Relaxed crystal structures

Ti4Ge2N3 (P-3m1), relaxed in r2SCAN:
{"group": "P-3m1", "cell": {"a": 3.011, "c": 13.487}, "sites": [["N", "1a", 0, 0, 0], ["Ti", "2d", "1/3", "2/3", 0.0928], ["N", "2d", "2/3", "1/3", 0.1812], ["Ti", "2c", 0, 0, 0.2663], ["Ge", "2d", "1/3", "2/3", 0.4211]]}

Pb2Y4N3 (P-3m1), relaxed in r2SCAN:
{"group": "P-3m1", "cell": {"a": 3.508, "c": 16.427}, "sites": [["N", "1a", 0, 0, 0], ["Y", "2d", "1/3", "2/3", 0.083], ["N", "2d", "2/3", "1/3", 0.175], ["Y", "2c", 0, 0, 0.2496], ["Pb", "2d", "1/3", "2/3", 0.4152]]}

Pb2Y4N3 (R-3m), relaxed in r2SCAN:
{"group": "R-3m", "cell": {"a": 3.506, "c": 49.201}, "sites": [["N", "3a", 0, 0, 0], ["Y", "6c", 0, 0, 0.361], ["N", "6c", 0, 0, 0.7252], ["Y", "6c", 0, 0, 0.0832], ["Pb", "6c", 0, 0, 0.4693]]}

Ge7Nb3N12 (P63/mcm), relaxed in r2SCAN:
{"group": "P6_3/mcm", "cell": {"a": 5.304, "c": 22.531}, "sites": [["Nb", "2a", 0, 0, 0.25], ["Nb", "4c", "1/3", "2/3", 0.25], ["Ge", "2b", 0, 0, 0], ["Ge", "12k", 0.337, 0, 0.116], ["N", "12k", 0.3343, 0, 0.1952], ["N", "12k", 0.6729, 0, 0.0841]]}

Ge2NbN4 (P63/mmc), relaxed in r2SCAN:
{"group": "P6_3/mmc", "cell": {"a": 3.062, "c": 20.375}, "sites": [["Nb", "2b", 0, 0, 0.25], ["N", "4f", "1/3", "2/3", 0.19], ["Ge", "4f", "1/3", "2/3", 0.0988], ["N", "4f", "2/3", "1/3", 0.071]]}

GeNb3N4 (P-3m1), relaxed in r2SCAN:
{"group": "P-3m1", "cell": {"a": 3.039, "c": 11.124}, "sites": [["Ge", "1a", 0, 0, 0], ["Nb", "1b", 0, 0, 0.5], ["Nb", "2d", "1/3", "2/3", 0.2583], ["N", "2d", "1/3", "2/3", 0.6197], ["N", "2d", "1/3", "2/3", 0.8585]]}

GeNb3N4 (R-3m), relaxed in r2SCAN:
{"group": "R-3m", "cell": {"a": 3.017, "c": 35.042}, "sites": [["Nb", "3a", 0, 0, 0], ["N", "6c", 0, 0, 0.3714], ["Nb", "6c", 0, 0, 0.7436], ["N", "6c", 0, 0, 0.4453], ["Ge", "3b", 0, 0, 0.5]]}

Ge2Ta4N3 (P-6m2), relaxed in r2SCAN:
{"group": "P-6m2", "cell": {"a": 2.946, "c": 15.46}, "sites": [["N", "1c", "1/3", "2/3", 0], ["Ta", "2g", 0, 0, 0.0933], ["N", "2h", "1/3", "2/3", 0.1855], ["Ta", "2g", 0, 0, 0.2803], ["Ge", "2i", "2/3", "1/3", 0.4197]]}

Ge2Ta4N3 (P-6m2), relaxed in r2SCAN:
{"group": "P-6m2", "cell": {"a": 2.969, "c": 15.1}, "sites": [["N", "1c", "1/3", "2/3", 0], ["Ta", "2g", 0, 0, 0.0948], ["N", "2h", "1/3", "2/3", 0.1862], ["Ta", "2i", "2/3", "1/3", 0.2802], ["Ge", "2g", 0, 0, 0.4196]]}

NaY3N3 (P4/mmm), relaxed in r2SCAN:
{"group": "P4/mmm", "cell": {"a": 3.437, "c": 10.12}, "sites": [["Y", "1a", 0, 0, 0], ["N", "1c", 0.5, 0.5, 0], ["N", "2g", 0, 0, 0.2358], ["Y", "2h", 0.5, 0.5, 0.2378], ["Na", "1b", 0, 0, 0.5]]}

TlY7N7 (P4/mmm), relaxed in r2SCAN:
{"group": "P4/mmm", "cell": {"a": 3.439, "c": 20.324}, "sites": [["Y", "1a", 0, 0, 0], ["N", "1c", 0.5, 0.5, 0], ["N", "2g", 0, 0, 0.1205], ["Y", "2h", 0.5, 0.5, 0.1208], ["Y", "2g", 0, 0, 0.2417], ["N", "2h", 0.5, 0.5, 0.2429], ["N", "2g", 0, 0, 0.3571], ["Y", "2h", 0.5, 0.5, 0.3608], ["Tl", "1b", 0, 0, 0.5]]}

Y3MgN3 (P4/mmm), relaxed in r2SCAN:
{"group": "P4/mmm", "cell": {"a": 3.449, "c": 9.278}, "sites": [["Y", "1a", 0, 0, 0], ["N", "1c", 0.5, 0.5, 0], ["N", "2g", 0, 0, 0.261], ["Y", "2h", 0.5, 0.5, 0.2601], ["Mg", "1b", 0, 0, 0.5]]}

Y7InN7 (P4/mmm), relaxed in r2SCAN:
{"group": "P4/mmm", "cell": {"a": 3.446, "c": 19.538}, "sites": [["Y", "1a", 0, 0, 0], ["N", "1c", 0.5, 0.5, 0], ["N", "2g", 0, 0, 0.1252], ["Y", "2h", 0.5, 0.5, 0.1254], ["Y", "2g", 0, 0, 0.251], ["N", "2h", 0.5, 0.5, 0.2523], ["N", "2g", 0, 0, 0.3709], ["Y", "2h", 0.5, 0.5, 0.3759], ["In", "1b", 0, 0, 0.5]]}

Y7InN7 (P4/mmm), relaxed in PBEsol:
{"group": "P4/mmm", "cell": {"a": 3.421, "c": 19.276}, "sites": [["Y", "1a", 0, 0, 0], ["N", "1c", 0.5, 0.5, 0], ["N", "2g", 0, 0, 0.126], ["Y", "2h", 0.5, 0.5, 0.1258], ["Y", "2g", 0, 0, 0.2517], ["N", "2h", 0.5, 0.5, 0.2538], ["N", "2g", 0, 0, 0.3729], ["Y", "2h", 0.5, 0.5, 0.3771], ["In", "1b", 0, 0, 0.5]]}

PbY7N7 (P4/mmm), relaxed in r2SCAN:
{"group": "P4/mmm", "cell": {"a": 3.452, "c": 19.969}, "sites": [["Y", "1a", 0, 0, 0], ["N", "1c", 0.5, 0.5, 0], ["N", "2g", 0, 0, 0.1226], ["Y", "2h", 0.5, 0.5, 0.1223], ["Y", "2g", 0, 0, 0.2448], ["N", "2h", 0.5, 0.5, 0.2468], ["N", "2g", 0, 0, 0.3629], ["Y", "2h", 0.5, 0.5, 0.3657], ["Pb", "1b", 0, 0, 0.5]]}

Y7BiN7 (P4/mmm), relaxed in r2SCAN:
{"group": "P4/mmm", "cell": {"a": 3.468, "c": 19.669}, "sites": [["Y", "1a", 0, 0, 0], ["N", "1c", 0.5, 0.5, 0], ["N", "2g", 0, 0, 0.1244], ["Y", "2h", 0.5, 0.5, 0.1235], ["Y", "2g", 0, 0, 0.2472], ["N", "2h", 0.5, 0.5, 0.2503], ["N", "2g", 0, 0, 0.3677], ["Y", "2h", 0.5, 0.5, 0.3696], ["Bi", "1b", 0, 0, 0.5]]}

Y7SnN7 (P4/mmm), relaxed in r2SCAN:
{"group": "P4/mmm", "cell": {"a": 3.452, "c": 19.59}, "sites": [["Y", "1a", 0, 0, 0], ["N", "1c", 0.5, 0.5, 0], ["N", "2g", 0, 0, 0.125], ["Y", "2h", 0.5, 0.5, 0.1247], ["Y", "2g", 0, 0, 0.2495], ["N", "2h", 0.5, 0.5, 0.2517], ["N", "2g", 0, 0, 0.3698], ["Y", "2h", 0.5, 0.5, 0.3733], ["Sn", "1b", 0, 0, 0.5]]}

Y7InN7 (P4/nmm), relaxed in r2SCAN:
{"group": "P4/nmm", "origin": 2, "cell": {"a": 3.451, "c": 39.689}, "sites": [["N", "2c", 0.25, 0.25, 0.0309], ["Y", "2c", 0.25, 0.25, 0.0926], ["N", "2c", 0.25, 0.25, 0.1545], ["Y", "2c", 0.25, 0.25, 0.216], ["N", "2c", 0.25, 0.25, 0.278], ["Y", "2c", 0.25, 0.25, 0.3393], ["N", "2c", 0.25, 0.25, 0.3994], ["In", "2c", 0.25, 0.25, 0.4616], ["Y", "2c", 0.25, 0.25, 0.9691], ["N", "2c", 0.25, 0.25, 0.9073], ["Y", "2c", 0.25, 0.25, 0.8457], ["N", "2c", 0.25, 0.25, 0.7836], ["Y", "2c", 0.25, 0.25, 0.7224], ["N", "2c", 0.25, 0.25, 0.6595], ["Y", "2c", 0.25, 0.25, 0.5998]]}

Y7InN7 (I4/mmm), relaxed in r2SCAN:
{"group": "I4/mmm", "cell": {"a": 3.451, "c": 79.444}, "sites": [["In", "4e", 0, 0, 0.0199], ["N", "4e", 0, 0, 0.0505], ["Y", "4e", 0, 0, 0.0805], ["N", "4e", 0, 0, 0.1111], ["Y", "4e", 0, 0, 0.1421], ["N", "4e", 0, 0, 0.1728], ["Y", "4e", 0, 0, 0.2037], ["N", "4e", 0, 0, 0.2346], ["Y", "4e", 0, 0, 0.2654], ["N", "4e", 0, 0, 0.2963], ["Y", "4e", 0, 0, 0.3271], ["N", "4e", 0, 0, 0.3581], ["Y", "4e", 0, 0, 0.3887], ["N", "4e", 0, 0, 0.4201], ["Y", "4e", 0, 0, 0.4499]]}

Y7InN7 (P4/mmm), relaxed in r2SCAN:
{"group": "P4/mmm", "cell": {"a": 3.456, "c": 58.542}, "sites": [["N", "1a", 0, 0, 0], ["Y", "1c", 0.5, 0.5, 0], ["Y", "2g", 0, 0, 0.0418], ["N", "2h", 0.5, 0.5, 0.0419], ["N", "2g", 0, 0, 0.0837], ["Y", "2h", 0.5, 0.5, 0.0836], ["Y", "2g", 0, 0, 0.1254], ["N", "2h", 0.5, 0.5, 0.1256], ["N", "2g", 0, 0, 0.1675], ["Y", "2h", 0.5, 0.5, 0.1672], ["Y", "2g", 0, 0, 0.209], ["N", "2h", 0.5, 0.5, 0.2094], ["N", "2g", 0, 0, 0.2512], ["Y", "2h", 0.5, 0.5, 0.2508], ["Y", "2g", 0, 0, 0.2926], ["N", "2h", 0.5, 0.5, 0.2932], ["N", "2g", 0, 0, 0.3349], ["Y", "2h", 0.5, 0.5, 0.3344], ["Y", "2g", 0, 0, 0.3762], ["N", "2h", 0.5, 0.5, 0.3772], ["N", "2g", 0, 0, 0.4171], ["Y", "2h", 0.5, 0.5, 0.4175], ["In", "2g", 0, 0, 0.4583], ["In", "1d", 0.5, 0.5, 0.5]]}
